Relaxed structures from a DFT study of the Ti-terminated C49 TiSi2(010) / 3.2 O atoms per nm² / Si2-terminated C49 TiSi2(010) junction

They can include metastable forms and reference structures, such as a clean host or a free molecule. Learned potentials proposed many of the starting structures, and made any amorphous part.

The stack (O2Si63Ti34), relaxed in r2SCAN under constraints:
99
Lattice="7.9037 0 0 0.0685 7.9546 0 0 0 35" pbc="T T F"
Ti 6.33 0.795 6.5
Ti 3.182 2.386 6.5
Ti 0.034 3.977 6.5
Ti 4.79 5.568 6.5
Ti 1.642 7.159 6.5
Si 3.952 0 7.106
Si 0.804 1.591 7.106
Si 5.56 3.182 7.106
Si 2.412 4.773 7.106
Si 7.168 6.364 7.106
Si 0 0 8.683
Si 4.756 1.591 8.683
Si 1.608 3.182 8.683
Si 6.364 4.773 8.683
Si 3.216 6.364 8.683
Ti 2.378 0.795 9.289
Ti 7.134 2.386 9.289
Ti 3.986 3.977 9.289
Ti 0.838 5.568 9.289
Ti 5.594 7.159 9.289
Si 3.944 0.004 11.334
Si 6.33 0.795 11.285
Si 0.802 1.587 11.291
Si 3.192 2.385 11.27
Si 5.56 3.174 11.315
Si 7.934 3.98 11.274
Si 2.424 4.798 11.311
Si 4.786 5.575 11.302
Si 7.167 6.353 11.325
Si 1.638 7.156 11.299
Ti 1.661 3.212 13.219
Ti 0.072 7.91 13.247
Ti 4.772 1.594 13.339
Ti 6.319 4.759 13.273
Ti 3.201 6.394 13.333
Si 7.234 2.407 13.894
Si 2.282 0.913 14.037
Si 3.925 3.968 14
Si 5.682 7.183 13.998
Si 0.741 5.421 14.198
O 4.8 1.583 15.408
Si 4.825 5.55 15.436
Si 1.484 7.301 15.503
O 7.503 2.319 15.645
Si 1.276 2.619 15.67
Ti 3.93 0.01 16.079
Ti 5.604 3.113 16.098
Ti 2.437 4.909 16.097
Ti 7.139 6.349 16.119
Si 7.877 0.037 18.029
Si 2.339 0.801 18.047
Si 1.57 3.206 18.039
Si 3.966 3.98 18.054
Si 6.367 4.776 18.088
Si 0.809 5.576 18.084
Si 3.208 6.381 18.117
Si 5.576 7.198 18.074
Si 4.719 1.591 18.199
Si 7.065 2.384 18.247
Ti 3.118 2.393 20.098
Ti 7.905 3.986 20.133
Ti 4.756 5.569 20.101
Ti 1.6 7.179 20.096
Ti 6.294 0.788 20.163
Si 3.903 0.009 20.685
Si 0.759 1.597 20.728
Si 5.516 3.181 20.697
Si 2.377 4.785 20.695
Si 7.135 6.364 20.684
Si 4.711 1.596 22.286
Si 1.571 3.192 22.292
Si 6.318 4.781 22.279
Si 3.178 6.374 22.273
Si 7.933 7.95 22.289
Ti 2.339 0.801 22.893
Ti 7.093 2.394 22.892
Ti 3.942 3.982 22.89
Ti 0.8 5.57 22.888
Ti 5.555 7.164 22.89
Si 3.911 0.006 24.89
Si 6.289 0.802 24.882
Si 0.763 1.597 24.89
Si 3.141 2.393 24.882
Si 5.519 3.188 24.89
Si 7.897 3.983 24.882
Si 2.371 4.779 24.89
Si 4.749 5.574 24.882
Si 7.127 6.37 24.89
Si 1.602 7.165 24.882
Ti 7.863 0.006 26.87
Ti 4.715 1.597 26.87
Ti 1.567 3.188 26.87
Ti 6.323 4.779 26.87
Ti 3.175 6.37 26.87
Si 2.337 0.802 27.476
Si 7.093 2.393 27.476
Si 3.945 3.983 27.476
Si 0.797 5.574 27.476
Si 5.553 7.165 27.476

The stack (O2Si63Ti34), relaxed in r2SCAN under constraints:
99
Lattice="7.9037 0 0 0.0685 7.9546 0 0 0 35" pbc="T T F"
Ti 6.33 0.795 6.5
Ti 3.182 2.386 6.5
Ti 0.034 3.977 6.5
Ti 4.79 5.568 6.5
Ti 1.642 7.159 6.5
Si 3.952 0 7.106
Si 0.804 1.591 7.106
Si 5.56 3.182 7.106
Si 2.412 4.773 7.106
Si 7.168 6.364 7.106
Si 0 0 8.683
Si 4.756 1.591 8.683
Si 1.608 3.182 8.683
Si 6.364 4.773 8.683
Si 3.216 6.364 8.683
Ti 2.378 0.795 9.289
Ti 7.134 2.386 9.289
Ti 3.986 3.977 9.289
Ti 0.838 5.568 9.289
Ti 5.594 7.159 9.289
Si 6.344 0.801 11.286
Si 0.789 1.593 11.322
Si 3.182 2.389 11.271
Si 5.574 3.18 11.293
Si 7.932 3.974 11.294
Si 2.403 4.77 11.302
Si 4.789 5.571 11.275
Si 7.173 6.369 11.322
Si 1.64 7.158 11.287
Si 4.029 7.949 11.308
Ti 4.794 1.59 13.226
Ti 6.345 4.797 13.249
Ti 7.891 0.027 13.303
Ti 1.578 3.176 13.26
Ti 3.203 6.339 13.274
Si 4.02 3.951 13.839
Si 2.455 0.827 13.915
Si 0.74 5.393 14.112
Si 5.619 7.22 14.076
Si 7.093 2.471 14.314
Si 1.609 7.14 15.348
Si 3.336 2.45 15.468
Si 4.92 5.396 15.473
Ti 1.016 1.568 16.016
Ti 2.48 4.804 16.039
Ti 7.156 6.412 16.034
Ti 3.951 7.822 16.013
O 7.126 2.524 16.072
O 4.692 1.77 16.3
Si 7.15 2.494 17.796
Si 0.009 0.043 17.949
Si 2.382 0.795 18.042
Si 4.746 1.656 18.017
Si 1.621 3.224 17.979
Si 3.992 4.081 18.019
Si 6.327 4.831 17.956
Si 0.816 5.575 17.957
Si 3.187 6.384 18.03
Si 5.587 7.205 17.989
Ti 6.328 0.892 19.912
Ti 3.188 2.447 19.958
Ti 7.915 4.043 19.968
Ti 4.79 5.636 19.999
Ti 1.631 7.217 19.998
Si 0.794 1.663 20.541
Si 7.161 6.436 20.546
Si 3.952 0.066 20.582
Si 5.557 3.251 20.581
Si 2.407 4.835 20.554
Si 7.894 0.074 22.132
Si 1.595 3.251 22.135
Si 6.364 4.849 22.143
Si 3.206 6.427 22.149
Si 4.754 1.659 22.159
Ti 2.373 0.868 22.744
Ti 7.126 2.454 22.749
Ti 3.979 4.042 22.744
Ti 5.589 7.23 22.746
Ti 0.832 5.641 22.751
Si 3.945 0.07 24.747
Si 6.323 0.865 24.74
Si 0.797 1.661 24.747
Si 3.175 2.456 24.74
Si 5.553 3.252 24.747
Si 7.931 4.047 24.74
Si 2.406 4.843 24.747
Si 4.784 5.638 24.74
Si 7.161 6.433 24.747
Si 1.636 7.229 24.74
Ti 7.897 0.07 26.728
Ti 4.749 1.661 26.728
Ti 1.602 3.252 26.728
Ti 6.357 4.843 26.728
Ti 3.21 6.433 26.728
Si 2.371 0.865 27.334
Si 7.127 2.456 27.334
Si 3.979 4.047 27.334
Si 0.832 5.638 27.334
Si 5.588 7.229 27.334

The stack (O2Si63Ti34), relaxed in r2SCAN under constraints:
99
Lattice="7.9037 0 0 0.0685 7.9546 0 0 0 35" pbc="T T F"
Ti 6.33 0.795 6.5
Ti 3.182 2.386 6.5
Ti 0.034 3.977 6.5
Ti 4.79 5.568 6.5
Ti 1.642 7.159 6.5
Si 3.952 0 7.106
Si 0.804 1.591 7.106
Si 5.56 3.182 7.106
Si 2.412 4.773 7.106
Si 7.168 6.364 7.106
Si 0 0 8.683
Si 4.756 1.591 8.683
Si 1.608 3.182 8.683
Si 6.364 4.773 8.683
Si 3.216 6.364 8.683
Ti 2.378 0.795 9.289
Ti 7.134 2.386 9.289
Ti 3.986 3.977 9.289
Ti 0.838 5.568 9.289
Ti 5.594 7.159 9.289
Si 6.32 0.79 11.292
Si 0.795 1.589 11.312
Si 3.178 2.389 11.279
Si 5.561 3.181 11.32
Si 0.039 3.979 11.272
Si 2.419 4.775 11.299
Si 4.796 5.567 11.28
Si 7.167 6.35 11.32
Si 1.634 7.172 11.28
Si 4.009 7.953 11.295
Ti 4.75 1.582 13.273
Ti 1.624 3.238 13.253
Ti 6.432 4.747 13.325
Ti 3.226 6.392 13.251
Ti 7.949 7.912 13.305
Si 3.993 3.955 13.837
Si 7.205 2.349 13.864
Si 2.32 0.909 13.959
Si 5.476 7.125 14.002
Si 0.963 5.574 14.093
O 4.298 6.42 15.14
O 6.434 4.804 15.37
Si 6.421 0.864 15.479
Si 2.959 2.596 15.543
Si 1.512 7.443 15.567
Ti 5.56 3.271 15.971
Ti 2.732 5.16 15.959
Ti 3.911 0.204 16.077
Ti 7.211 6.392 16.057
Si 0.108 0.145 17.938
Si 7.254 2.527 17.903
Si 1.705 3.34 17.88
Si 2.438 0.987 18.021
Si 4.84 1.741 18.046
Si 4.111 4.175 18.017
Si 0.941 5.68 17.994
Si 5.677 7.288 18.038
Si 6.451 4.903 18.146
Si 3.32 6.544 18.099
Ti 6.441 0.957 19.993
Ti 3.259 2.571 20.009
Ti 0.143 4.128 20.044
Ti 1.723 7.322 20.019
Ti 4.883 5.73 20.091
Si 4.041 0.178 20.602
Si 0.9 1.753 20.622
Si 5.662 3.336 20.601
Si 2.502 4.942 20.611
Si 7.264 6.521 20.598
Si 0.092 0.158 22.193
Si 4.854 1.755 22.191
Si 1.707 3.346 22.199
Si 6.465 4.932 22.193
Si 3.308 6.534 22.196
Ti 2.472 0.96 22.804
Ti 7.232 2.545 22.805
Ti 4.083 4.138 22.806
Ti 0.935 5.733 22.807
Ti 5.692 7.324 22.805
Si 4.049 0.162 24.804
Si 6.427 0.958 24.796
Si 0.901 1.753 24.804
Si 3.279 2.549 24.796
Si 5.657 3.344 24.804
Si 0.131 4.14 24.796
Si 2.509 4.935 24.804
Si 4.887 5.731 24.796
Si 7.265 6.526 24.804
Si 1.739 7.321 24.796
Ti 0.097 0.162 26.784
Ti 4.853 1.753 26.784
Ti 1.705 3.344 26.784
Ti 6.461 4.935 26.784
Ti 3.313 6.526 26.784
Si 2.475 0.958 27.39
Si 7.231 2.549 27.39
Si 4.083 4.14 27.39
Si 0.935 5.731 27.39
Si 5.691 7.321 27.39

The stack (O2Si63Ti34, net moment 7.1 μB), relaxed in r2SCAN under constraints:
99
Lattice="7.9037 0 0 0.0685 7.9546 0 0 0 35" pbc="T T F"
Ti 6.33 0.795 6.5
Ti 3.182 2.386 6.5
Ti 0.034 3.977 6.5
Ti 4.79 5.568 6.5
Ti 1.642 7.159 6.5
Si 3.952 0 7.106
Si 0.804 1.591 7.106
Si 5.56 3.182 7.106
Si 2.412 4.773 7.106
Si 7.168 6.364 7.106
Si 0 0 8.683
Si 4.756 1.591 8.683
Si 1.608 3.182 8.683
Si 6.364 4.773 8.683
Si 3.216 6.364 8.683
Ti 2.378 0.795 9.289
Ti 7.134 2.386 9.289
Ti 3.986 3.977 9.289
Ti 0.838 5.568 9.289
Ti 5.594 7.159 9.289
Si 6.328 0.798 11.279
Si 0.808 1.593 11.31
Si 3.182 2.388 11.285
Si 5.559 3.188 11.279
Si 0.041 3.982 11.266
Si 2.42 4.764 11.315
Si 4.791 5.569 11.286
Si 7.167 6.376 11.322
Si 1.645 7.156 11.299
Si 4.016 7.94 11.318
Ti 6.349 4.792 13.236
Ti 0.003 0.027 13.313
Ti 4.762 1.581 13.256
Ti 1.622 3.188 13.32
Ti 3.194 6.327 13.279
Si 7.104 2.408 13.571
Si 4.069 3.936 13.945
Si 2.494 0.803 13.986
Si 0.732 5.553 13.976
Si 5.568 7.129 13.986
Si 6.164 1.08 15.44
O 1.628 3.19 15.363
Si 1.66 7.14 15.388
Si 4.949 5.342 15.576
Ti 0.905 1.595 16.012
Ti 2.429 4.76 16.03
Ti 7.152 6.551 16.043
Ti 4.038 7.86 16.048
O 6.924 2.42 16.312
Si 7.902 0.032 18.049
Si 2.382 0.821 18.022
Si 4.664 1.608 17.992
Si 7.103 2.455 18.026
Si 4.028 3.964 17.953
Si 6.334 4.873 17.982
Si 0.825 5.582 17.972
Si 3.203 6.378 18.049
Si 1.617 3.207 18.135
Si 5.577 7.207 18.064
Ti 6.294 0.86 20
Ti 7.889 4.025 20.019
Ti 4.765 5.587 20.029
Ti 1.616 7.195 20.039
Ti 3.154 2.405 20.069
Si 3.928 0.028 20.61
Si 0.772 1.63 20.628
Si 5.52 3.222 20.637
Si 2.381 4.802 20.606
Si 7.133 6.411 20.607
Si 7.87 0.037 22.202
Si 4.725 1.62 22.205
Si 1.574 3.222 22.204
Si 6.333 4.816 22.199
Si 3.184 6.398 22.196
Ti 2.346 0.83 22.816
Ti 7.1 2.424 22.813
Ti 3.955 4.013 22.812
Ti 0.804 5.606 22.813
Ti 5.563 7.196 22.812
Si 3.92 0.037 24.81
Si 6.297 0.832 24.802
Si 0.772 1.628 24.81
Si 3.15 2.423 24.802
Si 5.528 3.218 24.81
Si 7.906 4.014 24.802
Si 2.38 4.809 24.81
Si 4.758 5.605 24.802
Si 7.136 6.4 24.81
Si 1.61 7.196 24.802
Ti 7.871 0.037 26.79
Ti 4.724 1.628 26.79
Ti 1.576 3.218 26.79
Ti 6.332 4.809 26.79
Ti 3.184 6.4 26.79
Si 2.346 0.832 27.397
Si 7.102 2.423 27.397
Si 3.954 4.014 27.397
Si 0.806 5.605 27.397
Si 5.562 7.196 27.397

The stack (O2Si63Ti34, net moment 7.3 μB), relaxed in r2SCAN under constraints:
99
Lattice="7.9037 0 0 0.0685 7.9546 0 0 0 35" pbc="T T F"
Ti 6.33 0.795 6.5
Ti 3.182 2.386 6.5
Ti 0.034 3.977 6.5
Ti 4.79 5.568 6.5
Ti 1.642 7.159 6.5
Si 3.952 0 7.106
Si 0.804 1.591 7.106
Si 5.56 3.182 7.106
Si 2.412 4.773 7.106
Si 7.168 6.364 7.106
Si 0 0 8.683
Si 4.756 1.591 8.683
Si 1.608 3.182 8.683
Si 6.364 4.773 8.683
Si 3.216 6.364 8.683
Ti 2.378 0.795 9.289
Ti 7.134 2.386 9.289
Ti 3.986 3.977 9.289
Ti 0.838 5.568 9.289
Ti 5.594 7.159 9.289
Si 3.954 0.008 11.316
Si 6.328 0.799 11.274
Si 0.806 1.592 11.287
Si 3.183 2.384 11.291
Si 5.557 3.173 11.325
Si 0.035 3.979 11.29
Si 2.414 4.781 11.316
Si 4.791 5.563 11.294
Si 7.161 6.353 11.314
Si 1.645 7.158 11.276
Ti 0.087 7.945 13.213
Ti 1.588 3.195 13.265
Ti 6.336 4.74 13.288
Ti 3.255 6.374 13.254
Ti 4.77 1.588 13.352
Si 2.317 0.825 13.889
Si 7.195 2.356 13.902
Si 5.686 7.165 13.945
Si 3.867 3.952 13.993
Si 0.822 5.611 14.04
O 4.781 1.6 15.414
Si 4.754 5.583 15.377
Si 1.54 7.414 15.528
Si 0.154 3.757 15.562
Ti 3.95 0.035 16.039
Ti 5.54 3.2 16.062
Ti 2.375 4.927 16.082
Ti 7.105 6.221 16.06
O 0.107 0.112 16.384
Si 1.581 3.168 17.941
Si 3.941 4.004 18.029
Si 7.887 0.055 18.092
Si 2.441 0.88 18.068
Si 7.115 2.482 18.055
Si 6.32 4.805 18.093
Si 0.813 5.588 18.105
Si 3.198 6.401 18.066
Si 5.557 7.196 18.057
Si 4.746 1.652 18.166
Ti 1.636 7.246 20.032
Ti 6.343 0.85 20.058
Ti 3.17 2.46 20.106
Ti 7.935 4.023 20.064
Ti 4.785 5.622 20.077
Si 3.95 0.067 20.645
Si 5.558 3.236 20.644
Si 2.401 4.843 20.628
Si 0.806 1.657 20.67
Si 7.166 6.417 20.66
Si 7.902 0.061 22.246
Si 4.753 1.652 22.241
Si 1.606 3.256 22.235
Si 6.354 4.829 22.234
Si 3.213 6.425 22.225
Ti 2.373 0.856 22.841
Ti 7.132 2.448 22.838
Ti 3.982 4.04 22.842
Ti 0.833 5.634 22.836
Ti 5.594 7.222 22.839
Si 3.947 0.062 24.839
Si 6.325 0.858 24.831
Si 0.8 1.653 24.839
Si 3.178 2.449 24.831
Si 5.556 3.244 24.839
Si 7.934 4.04 24.831
Si 2.408 4.835 24.839
Si 4.786 5.631 24.831
Si 7.164 6.426 24.839
Si 1.638 7.222 24.831
Ti 7.899 0.062 26.819
Ti 4.752 1.653 26.819
Ti 1.604 3.244 26.819
Ti 6.36 4.835 26.819
Ti 3.212 6.426 26.819
Si 2.374 0.858 27.425
Si 7.129 2.449 27.425
Si 3.982 4.04 27.425
Si 0.834 5.631 27.425
Si 5.59 7.222 27.425

The stack (O2Si63Ti34, net moment 7.3 μB), relaxed in r2SCAN under constraints:
99
Lattice="7.9037 0 0 0.0685 7.9546 0 0 0 35" pbc="T T F"
Ti 6.33 0.795 6.5
Ti 3.182 2.386 6.5
Ti 0.034 3.977 6.5
Ti 4.79 5.568 6.5
Ti 1.642 7.159 6.5
Si 3.952 0 7.106
Si 0.804 1.591 7.106
Si 5.56 3.182 7.106
Si 2.412 4.773 7.106
Si 7.168 6.364 7.106
Si 0 0 8.683
Si 4.756 1.591 8.683
Si 1.608 3.182 8.683
Si 6.364 4.773 8.683
Si 3.216 6.364 8.683
Ti 2.378 0.795 9.289
Ti 7.134 2.386 9.289
Ti 3.986 3.977 9.289
Ti 0.838 5.568 9.289
Ti 5.594 7.159 9.289
Si 6.342 0.796 11.281
Si 0.81 1.593 11.316
Si 3.183 2.383 11.288
Si 5.557 3.184 11.312
Si 7.927 3.977 11.292
Si 2.402 4.758 11.319
Si 4.781 5.568 11.282
Si 7.17 6.372 11.31
Si 1.651 7.16 11.274
Si 4.022 7.946 11.291
Ti 0.054 0.017 13.317
Ti 4.75 1.592 13.257
Ti 1.583 3.171 13.289
Ti 6.344 4.8 13.279
Ti 3.204 6.351 13.283
Si 5.634 7.213 13.736
Si 0.844 5.564 13.83
Si 2.442 0.798 13.863
Si 7.023 2.381 14.01
Si 3.985 3.911 13.991
O 0.017 0.019 15.384
Si 0.034 4.016 15.394
O 3.312 6.442 15.4
Si 4.847 5.799 15.516
Si 3.338 2.119 15.581
Ti 0.806 1.605 16.02
Ti 2.422 4.721 16.02
Ti 5.551 3.326 16.062
Ti 7.206 6.409 16.055
Si 4.752 1.609 17.94
Si 5.548 7.191 17.946
Si 2.383 0.794 17.977
Si 7.114 2.393 18.01
Si 0.845 5.611 18.022
Si 1.599 3.205 18.053
Si 3.987 4.029 18.06
Si 6.373 4.801 18.079
Si 3.193 6.386 18.136
Si 7.899 0.026 18.153
Ti 3.185 2.388 20.027
Ti 6.306 0.821 20.066
Ti 0.035 3.999 20.057
Ti 4.785 5.6 20.068
Ti 1.642 7.172 20.102
Si 0.797 1.611 20.632
Si 5.554 3.203 20.628
Si 2.415 4.783 20.647
Si 7.162 6.388 20.632
Si 3.942 0.017 20.665
Si 7.893 0.021 22.226
Si 4.749 1.617 22.226
Si 1.599 3.197 22.226
Si 6.358 4.792 22.218
Si 3.21 6.376 22.239
Ti 2.372 0.816 22.839
Ti 7.124 2.407 22.84
Ti 3.98 3.992 22.841
Ti 0.832 5.585 22.843
Ti 5.587 7.179 22.841
Si 3.944 0.019 24.837
Si 6.322 0.814 24.829
Si 0.796 1.61 24.837
Si 3.174 2.405 24.829
Si 5.552 3.2 24.837
Si 7.93 3.996 24.829
Si 2.405 4.791 24.837
Si 4.783 5.587 24.829
Si 7.16 6.382 24.837
Si 1.635 7.178 24.829
Ti 7.896 0.019 26.818
Ti 4.748 1.61 26.818
Ti 1.6 3.2 26.818
Ti 6.356 4.791 26.818
Ti 3.209 6.382 26.818
Si 2.37 0.814 27.424
Si 7.126 2.405 27.424
Si 3.978 3.996 27.424
Si 0.831 5.587 27.424
Si 5.587 7.178 27.424

One of the parted halves (O2Si38Ti19), relaxed in r2SCAN with the first 20 atoms held:
59
Lattice="7.9037 0 0 0.0685 7.9546 0 0 0 35" pbc="T T F"
Si 3.92 0.037 24.81
Si 6.297 0.832 24.802
Si 0.772 1.628 24.81
Si 3.15 2.423 24.802
Si 5.528 3.218 24.81
Si 7.906 4.014 24.802
Si 2.38 4.809 24.81
Si 4.758 5.605 24.802
Si 7.136 6.4 24.81
Si 1.61 7.196 24.802
Ti 7.871 0.037 26.79
Ti 4.724 1.628 26.79
Ti 1.576 3.218 26.79
Ti 6.332 4.809 26.79
Ti 3.184 6.4 26.79
Si 2.346 0.832 27.397
Si 7.102 2.423 27.397
Si 3.954 4.014 27.397
Si 0.806 5.605 27.397
Si 5.562 7.196 27.397
O 1.577 3.251 15.079
O 5.699 0.111 15.155
Si 1.51 7.197 15.534
Si 6.085 1.717 15.647
Si 4.867 4.983 15.817
Ti 0.893 1.832 16.031
Ti 2.266 4.687 16.042
Ti 6.901 6.643 16.074
Ti 4.061 7.692 16.108
Si 4.769 1.606 17.894
Si 7.869 0.058 18.014
Si 2.368 0.83 17.974
Si 7.125 2.424 18.007
Si 3.945 4.029 17.987
Si 6.302 4.825 17.95
Si 0.765 5.607 17.972
Si 1.571 3.223 18.108
Si 3.148 6.366 18.073
Si 5.534 7.183 18.154
Ti 3.191 2.422 20.012
Ti 7.883 4.024 20.046
Ti 1.598 7.196 20.027
Ti 6.301 0.861 20.055
Ti 4.754 5.577 20.061
Si 3.917 0.029 20.613
Si 0.786 1.634 20.609
Si 2.371 4.805 20.614
Si 7.127 6.41 20.618
Si 5.536 3.218 20.654
Si 7.875 0.039 22.199
Si 4.72 1.621 22.21
Si 1.578 3.218 22.202
Si 6.335 4.816 22.219
Si 3.18 6.4 22.204
Ti 2.348 0.833 22.806
Ti 7.102 2.423 22.81
Ti 3.952 4.013 22.811
Ti 0.804 5.606 22.808
Ti 5.561 7.197 22.809

One of the parted halves (Si26Ti15), relaxed in r2SCAN with the first 20 atoms held:
41
Lattice="7.9037 0 0 0.0685 7.9546 0 0 0 35" pbc="T T F"
Ti 6.33 0.795 6.5
Ti 3.182 2.386 6.5
Ti 0.034 3.977 6.5
Ti 4.79 5.568 6.5
Ti 1.642 7.159 6.5
Si 3.952 0 7.106
Si 0.804 1.591 7.106
Si 5.56 3.182 7.106
Si 2.412 4.773 7.106
Si 7.168 6.364 7.106
Si 0 0 8.683
Si 4.756 1.591 8.683
Si 1.608 3.182 8.683
Si 6.364 4.773 8.683
Si 3.216 6.364 8.683
Ti 2.378 0.795 9.289
Ti 7.134 2.386 9.289
Ti 3.986 3.977 9.289
Ti 0.838 5.568 9.289
Ti 5.594 7.159 9.289
Si 3.94 0 11.311
Si 6.33 0.796 11.31
Si 0.816 1.59 11.311
Si 3.192 2.385 11.284
Si 5.565 3.189 11.313
Si 0.038 3.979 11.285
Si 2.412 4.773 11.296
Si 4.787 5.567 11.285
Si 7.162 6.356 11.314
Si 1.632 7.16 11.284
Ti 4.741 1.603 13.285
Ti 1.616 3.194 13.251
Ti 6.363 4.772 13.262
Ti 3.206 6.351 13.251
Ti 0.083 7.941 13.285
Si 2.377 0.795 13.666
Si 3.995 3.982 13.683
Si 0.828 5.563 13.684
Si 7.141 2.4 14.037
Si 5.585 7.144 14.035
Si 6.327 0.795 15.424

One of the parted halves (O2Si37Ti19), relaxed in r2SCAN with the first 20 atoms held:
58
Lattice="7.9037 0 0 0.0685 7.9546 0 0 0 35" pbc="T T F"
Si 3.92 0.037 24.81
Si 6.297 0.832 24.802
Si 0.772 1.628 24.81
Si 3.15 2.423 24.802
Si 5.528 3.218 24.81
Si 7.906 4.014 24.802
Si 2.38 4.809 24.81
Si 4.758 5.605 24.802
Si 7.136 6.4 24.81
Si 1.61 7.196 24.802
Ti 7.871 0.037 26.79
Ti 4.724 1.628 26.79
Ti 1.576 3.218 26.79
Ti 6.332 4.809 26.79
Ti 3.184 6.4 26.79
Si 2.346 0.832 27.397
Si 7.102 2.423 27.397
Si 3.954 4.014 27.397
Si 0.806 5.605 27.397
Si 5.562 7.196 27.397
O 1.647 3.225 15.086
O 5.738 7.948 15.159
Si 1.501 7.18 15.544
Si 4.827 5.104 15.838
Ti 1.007 1.815 16.048
Ti 2.301 4.701 16.047
Ti 6.809 6.702 15.969
Ti 4.131 7.743 16.072
Si 7.086 2.454 17.881
Si 6.312 4.847 17.95
Si 7.877 0.084 17.979
Si 2.382 0.844 18.015
Si 4.74 1.628 17.963
Si 3.977 3.989 17.965
Si 0.79 5.629 17.951
Si 1.589 3.226 18.116
Si 3.175 6.376 18.067
Si 5.547 7.209 18.146
Ti 6.3 0.867 20.048
Ti 7.884 4.014 20.018
Ti 1.592 7.193 20.024
Ti 3.18 2.414 20.055
Ti 4.761 5.583 20.055
Si 3.917 0.028 20.613
Si 0.781 1.63 20.591
Si 5.533 3.216 20.641
Si 2.371 4.808 20.603
Si 7.128 6.406 20.623
Si 7.873 0.043 22.194
Si 4.722 1.62 22.207
Si 1.575 3.217 22.189
Si 6.335 4.811 22.212
Si 3.181 6.397 22.202
Ti 2.344 0.83 22.812
Ti 7.101 2.424 22.81
Ti 3.951 4.013 22.812
Ti 0.804 5.605 22.81
Ti 5.562 7.195 22.813

One of the parted halves (O2Si30Ti19), relaxed in r2SCAN with the first 20 atoms held:
51
Lattice="7.9037 0 0 0.0685 7.9546 0 0 0 35" pbc="T T F"
Ti 6.33 0.795 6.5
Ti 3.182 2.386 6.5
Ti 0.034 3.977 6.5
Ti 4.79 5.568 6.5
Ti 1.642 7.159 6.5
Si 3.952 0 7.106
Si 0.804 1.591 7.106
Si 5.56 3.182 7.106
Si 2.412 4.773 7.106
Si 7.168 6.364 7.106
Si 0 0 8.683
Si 4.756 1.591 8.683
Si 1.608 3.182 8.683
Si 6.364 4.773 8.683
Si 3.216 6.364 8.683
Ti 2.378 0.795 9.289
Ti 7.134 2.386 9.289
Ti 3.986 3.977 9.289
Ti 0.838 5.568 9.289
Ti 5.594 7.159 9.289
Si 3.954 -0.001 11.297
Si 6.337 0.8 11.282
Si 0.789 1.594 11.311
Si 3.179 2.383 11.275
Si 5.567 3.177 11.282
Si 7.936 3.978 11.284
Si 2.401 4.775 11.292
Si 4.791 5.57 11.263
Si 7.18 6.364 11.299
Si 1.639 7.151 11.273
Ti 6.342 4.79 13.237
Ti 4.799 1.618 13.265
Ti 1.603 3.187 13.288
Ti 3.201 6.342 13.252
Ti 0.073 7.951 13.278
Si 3.992 3.968 13.774
Si 2.392 0.765 13.883
Si 5.586 7.205 13.901
Si 0.763 5.442 14.134
Si 7.191 2.532 14.177
Si 3.232 2.426 15.393
Si 4.866 5.474 15.391
Si 6.3 0.922 15.528
Si 1.697 7.081 15.523
Ti 3.977 0.034 15.837
Ti 0.857 1.513 15.955
Ti 7.163 6.444 15.963
Ti 1.096 4.327 16.595
Si 3.197 5.91 17.044
O 0.899 2.682 17.346
O 7.705 5.347 17.317

One of the parted halves (Si33Ti15), relaxed in r2SCAN with the first 20 atoms held:
48
Lattice="7.9037 0 0 0.0685 7.9546 0 0 0 35" pbc="T T F"
Si 3.92 0.037 24.81
Si 6.297 0.832 24.802
Si 0.772 1.628 24.81
Si 3.15 2.423 24.802
Si 5.528 3.218 24.81
Si 7.906 4.014 24.802
Si 2.38 4.809 24.81
Si 4.758 5.605 24.802
Si 7.136 6.4 24.81
Si 1.61 7.196 24.802
Ti 7.871 0.037 26.79
Ti 4.724 1.628 26.79
Ti 1.576 3.218 26.79
Ti 6.332 4.809 26.79
Ti 3.184 6.4 26.79
Si 2.346 0.832 27.397
Si 7.102 2.423 27.397
Si 3.954 4.014 27.397
Si 0.806 5.605 27.397
Si 5.562 7.196 27.397
Si 2.443 1.169 17.725
Si 7.801 0.095 18.109
Si 4.79 1.497 18.098
Si 7.039 2.409 18.115
Si 1.522 3.273 18.121
Si 6.448 4.808 18.096
Si 0.799 5.504 18.12
Si 5.652 7.249 18.195
Ti 4.825 5.601 20.038
Ti 1.611 7.229 19.95
Ti 3.141 2.39 20.068
Ti 6.332 0.856 20.222
Ti 7.851 3.967 20.193
Si 2.381 4.798 20.214
Si 3.952 0.011 20.473
Si 5.481 3.231 20.525
Si 0.789 1.61 20.627
Si 7.165 6.4 20.599
Si 3.162 6.358 22.047
Si 1.619 3.275 22.117
Si 7.885 0.019 22.224
Si 4.706 1.627 22.161
Si 6.308 4.809 22.187
Ti 2.354 0.818 22.807
Ti 7.108 2.425 22.828
Ti 3.95 4.015 22.816
Ti 0.809 5.609 22.828
Ti 5.547 7.192 22.816

One of the parted halves (Si25Ti15), relaxed in r2SCAN with the first 20 atoms held:
40
Lattice="7.9037 0 0 0.0685 7.9546 0 0 0 35" pbc="T T F"
Ti 6.33 0.795 6.5
Ti 3.182 2.386 6.5
Ti 0.034 3.977 6.5
Ti 4.79 5.568 6.5
Ti 1.642 7.159 6.5
Si 3.952 0 7.106
Si 0.804 1.591 7.106
Si 5.56 3.182 7.106
Si 2.412 4.773 7.106
Si 7.168 6.364 7.106
Si 0 0 8.683
Si 4.756 1.591 8.683
Si 1.608 3.182 8.683
Si 6.364 4.773 8.683
Si 3.216 6.364 8.683
Ti 2.378 0.795 9.289
Ti 7.134 2.386 9.289
Ti 3.986 3.977 9.289
Ti 0.838 5.568 9.289
Ti 5.594 7.159 9.289
Si 3.952 0 11.29
Si 6.33 0.795 11.276
Si 0.804 1.591 11.29
Si 3.182 2.386 11.276
Si 5.56 3.182 11.29
Si 0.034 3.977 11.276
Si 2.412 4.773 11.29
Si 4.79 5.568 11.276
Si 7.168 6.364 11.29
Si 1.642 7.159 11.276
Ti 0 0 13.262
Ti 4.755 1.591 13.262
Ti 1.608 3.182 13.262
Ti 6.364 4.773 13.262
Ti 3.216 6.364 13.262
Si 2.377 0.795 13.728
Si 7.133 2.386 13.726
Si 3.986 3.977 13.726
Si 0.838 5.568 13.728
Si 5.594 7.159 13.727
